Relaxed structures: Fm-3m RbH(100) on P42/mnm SnO2(100)

5 cells of RbH(100) on 6 of SnO2(100), with [031] along [010]; the film is strained by +2.0% and +0.8% in the plane and −0.1% along its normal. The learned potential PET-MAD placed the film on the substrate, for up to three pairs of terminations. DFT then relaxed up to 6 Å on each side of the interface, with the rest of the substrate held and the rest of the film rigid, and the same atoms of each slab alone.

The interface (35 H, 96 O, 35 Rb and 48 Sn atoms), relaxed in r2SCAN+rVV10:
214
Lattice="0 9.5039 0 -9.6145 0 0 0 0 53.76" pbc="T T F"
O -6.41 1.725 7.059
O -3.206 1.725 7.059
O -0.001 1.725 7.059
O -6.41 6.477 7.059
O -3.206 6.477 7.059
O -0.001 6.477 7.059
Sn -8.013 2.321 8.093
Sn -4.808 2.321 8.093
Sn -1.603 2.321 8.093
Sn -8.013 7.073 8.093
Sn -4.808 7.073 8.093
Sn -1.603 7.073 8.093
O -6.41 3.425 8.953
O -3.205 3.425 8.953
O 0 3.425 8.953
O -6.41 8.177 8.953
O -3.205 8.177 8.953
O 0 8.177 8.953
O -8.013 0.973 9.61
O -4.809 0.973 9.61
O -1.604 0.973 9.61
O -8.013 5.725 9.61
O -4.809 5.725 9.61
O -1.604 5.725 9.61
Sn -6.411 0.005 10.495
Sn -3.206 0.005 10.495
Sn -0.001 0.005 10.495
Sn -6.411 4.757 10.495
Sn -3.206 4.757 10.495
Sn -0.001 4.757 10.495
O -8.013 3.822 11.403
O -4.809 3.822 11.403
O -1.604 3.822 11.403
O -8.013 8.574 11.403
O -4.809 8.574 11.403
O -1.604 8.574 11.403
O -6.41 1.451 11.954
O -3.205 1.451 11.954
O 0 1.451 11.954
O -6.41 6.203 11.954
O -3.205 6.203 11.954
O 0 6.203 11.954
Sn -8.012 2.376 12.867
Sn -4.807 2.376 12.867
Sn -1.602 2.376 12.867
Sn -8.012 7.128 12.867
Sn -4.807 7.128 12.867
Sn -1.602 7.128 12.867
O -6.41 3.3 13.791
O -3.205 3.3 13.791
O 0 3.3 13.791
O -6.41 8.052 13.791
O -3.205 8.052 13.791
O 0 8.052 13.791
O -8.012 0.923 14.319
O -4.807 0.923 14.319
O -1.602 0.923 14.319
O -8.012 5.676 14.319
O -4.807 5.676 14.319
O -1.602 5.676 14.319
Sn -6.41 0 15.243
Sn -3.205 0 15.243
Sn 0 0 15.243
Sn -6.41 4.752 15.243
Sn -3.205 4.752 15.243
Sn 0 4.752 15.243
O -8.012 3.828 16.167
O -4.807 3.828 16.167
O -1.602 3.828 16.167
O -8.012 8.58 16.167
O -4.807 8.58 16.167
O -1.602 8.58 16.167
O -6.41 1.452 16.695
O -3.205 1.452 16.695
O 0 1.452 16.695
O -6.41 6.204 16.695
O -3.205 6.204 16.695
O 0 6.204 16.695
Sn -8.012 2.376 17.619
Sn -4.807 2.376 17.619
Sn -1.602 2.376 17.619
Sn -8.012 7.128 17.619
Sn -4.807 7.128 17.619
Sn -1.602 7.128 17.619
O -6.41 3.3 18.543
O -3.205 3.3 18.543
O 0 3.3 18.543
O -6.41 8.052 18.543
O -3.205 8.052 18.543
O 0 8.052 18.543
O -8.012 0.923 19.071
O -4.807 0.923 19.071
O -1.602 0.923 19.071
O -8.012 5.676 19.071
O -4.807 5.676 19.071
O -1.602 5.676 19.071
Sn -6.41 0 19.995
Sn -3.205 0 19.995
Sn 0 0 19.995
Sn -6.41 4.752 19.995
Sn -3.205 4.752 19.995
Sn 0 4.752 19.995
O -8.014 3.833 20.926
O -4.807 3.829 20.925
O -1.601 3.834 20.926
O -8.011 8.585 20.926
O -4.808 8.586 20.933
O -1.603 8.582 20.928
O -6.412 1.442 21.464
O -3.203 1.441 21.468
O -0.001 1.444 21.469
O -6.399 6.195 21.473
O -3.211 6.191 21.479
O -0.006 6.196 21.464
Sn -8.014 2.376 22.367
Sn -4.809 2.369 22.367
Sn -1.601 2.385 22.367
Sn -8.011 7.126 22.358
Sn -4.804 7.138 22.384
Sn -1.607 7.125 22.375
O -9.609 3.329 23.31
O -6.415 3.331 23.28
O -3.206 3.331 23.283
O -6.415 8.074 23.316
O -3.202 8.091 23.307
O 0.001 8.075 23.288
O -8.007 1.036 23.918
O -4.818 1.038 23.925
O -1.602 1.048 23.913
O -8.015 5.779 23.887
O -1.609 5.789 23.933
O -4.8 5.811 23.957
Sn -6.408 4.703 24.75
Sn -0.007 9.456 24.748
Sn -9.612 4.717 24.782
Sn -3.212 4.674 24.783
Sn -6.415 9.441 24.801
Sn -3.199 9.481 24.78
O -4.827 4.024 25.813
O -1.601 4.101 25.857
O -7.996 4.236 25.915
O -8.041 8.908 25.889
O -4.792 8.917 25.899
O -1.596 8.892 25.869
Rb -5.451 2.206 28.266
Rb -3.54 7.863 28.372
Rb -9.322 0.006 28.534
Rb -7.436 5.782 28.542
Rb -1.604 3.905 28.672
H -2.679 1.16 28.76
H -0.621 6.707 28.824
H -8.35 2.864 28.923
H -4.502 5.027 28.872
H -6.436 8.701 28.867
H -9.34 0.106 31.728
Rb -2.614 1.091 31.666
H -5.458 2.069 31.75
Rb -8.339 2.949 31.724
Rb -4.516 4.926 31.699
H -7.41 5.833 31.718
Rb -0.681 6.778 31.7
H -3.539 7.765 31.744
Rb -6.42 8.711 31.677
H -1.625 3.927 31.765
Rb -9.321 0.137 34.684
H -2.591 1.087 34.684
Rb -5.475 2.038 34.684
H -8.36 2.988 34.684
Rb -1.629 3.939 34.684
H -4.514 4.889 34.684
Rb -7.398 5.839 34.684
H -0.668 6.79 34.684
Rb -3.552 7.74 34.684
H -6.437 8.691 34.684
H -9.321 0.137 37.66
Rb -2.591 1.087 37.66
H -5.475 2.038 37.66
Rb -8.36 2.988 37.66
H -1.629 3.939 37.66
Rb -4.514 4.889 37.66
H -7.398 5.839 37.66
Rb -0.668 6.79 37.66
H -3.552 7.74 37.66
Rb -6.437 8.691 37.66
Rb -9.321 0.137 40.635
H -2.591 1.087 40.635
Rb -5.475 2.038 40.635
H -8.36 2.988 40.635
Rb -1.629 3.939 40.635
H -4.514 4.889 40.635
Rb -7.398 5.839 40.635
H -0.668 6.79 40.635
Rb -3.552 7.74 40.635
H -6.437 8.691 40.635
H -9.323 0.137 43.624
Rb -2.581 1.095 43.609
H -5.477 2.038 43.624
Rb -8.35 2.996 43.609
H -1.631 3.939 43.624
Rb -4.504 4.897 43.609
H -7.4 5.84 43.624
Rb -0.658 6.798 43.609
H -3.554 7.74 43.624
Rb -6.427 8.699 43.609
H -2.598 1.081 46.511
H -8.367 2.982 46.511
H -4.521 4.883 46.511
H -0.675 6.784 46.511
H -6.444 8.684 46.511
Rb -9.323 0.135 46.582
Rb -5.477 2.036 46.582
Rb -1.631 3.937 46.582
Rb -7.4 5.838 46.582
Rb -3.554 7.738 46.582

The strained slab of Fm-3m RbH(100) alone (35 H and 35 Rb atoms), relaxed in r2SCAN+rVV10:
70
Lattice="0 9.5039 0 -9.6145 0 0 0 0 32" pbc="T T F"
Rb -9.328 0.126 7.082
Rb -5.486 2.028 7.09
Rb -1.637 3.926 7.081
Rb -7.405 5.829 7.081
H -0.69 6.778 7.142
Rb -3.564 7.728 7.083
H -2.607 1.068 7.156
H -8.378 2.978 7.155
H -4.538 4.867 7.159
H -6.453 8.682 7.154
H -9.322 0.107 10.037
H -1.633 3.917 10.036
H -7.414 5.816 10.038
H -3.565 7.715 10.042
Rb -2.589 1.071 10.058
H -5.475 2.014 10.051
Rb -8.354 2.972 10.058
Rb -4.517 4.863 10.067
Rb -0.677 6.78 10.053
Rb -6.443 8.671 10.062
Rb -9.321 0.127 13.021
H -2.591 1.077 13.021
Rb -5.475 2.027 13.021
H -8.36 2.978 13.021
Rb -1.629 3.928 13.021
H -4.514 4.879 13.021
Rb -7.398 5.829 13.021
H -0.668 6.779 13.021
Rb -3.552 7.73 13.021
H -6.437 8.68 13.021
H -9.321 0.127 15.997
Rb -2.591 1.077 15.997
H -5.475 2.027 15.997
Rb -8.36 2.978 15.997
H -1.629 3.928 15.997
Rb -4.514 4.879 15.997
H -7.398 5.829 15.997
Rb -0.668 6.779 15.997
H -3.552 7.73 15.997
Rb -6.437 8.68 15.997
Rb -9.321 0.127 18.973
H -2.591 1.077 18.973
Rb -5.475 2.027 18.973
H -8.36 2.978 18.973
Rb -1.629 3.928 18.973
H -4.514 4.879 18.973
Rb -7.398 5.829 18.973
H -0.668 6.779 18.973
Rb -3.552 7.73 18.973
H -6.437 8.68 18.973
Rb -2.581 1.085 21.946
Rb -8.35 2.986 21.946
Rb -4.504 4.887 21.946
Rb -0.658 6.787 21.946
Rb -6.427 8.688 21.946
H -9.323 0.127 21.962
H -5.477 2.028 21.962
H -1.631 3.929 21.962
H -7.4 5.829 21.962
H -3.554 7.73 21.962
H -2.598 1.071 24.849
H -8.367 2.972 24.849
H -4.521 4.873 24.849
H -0.675 6.774 24.849
H -6.444 8.674 24.849
Rb -9.323 0.125 24.919
Rb -5.477 2.026 24.919
Rb -1.631 3.927 24.919
Rb -7.4 5.827 24.919
Rb -3.554 7.728 24.919
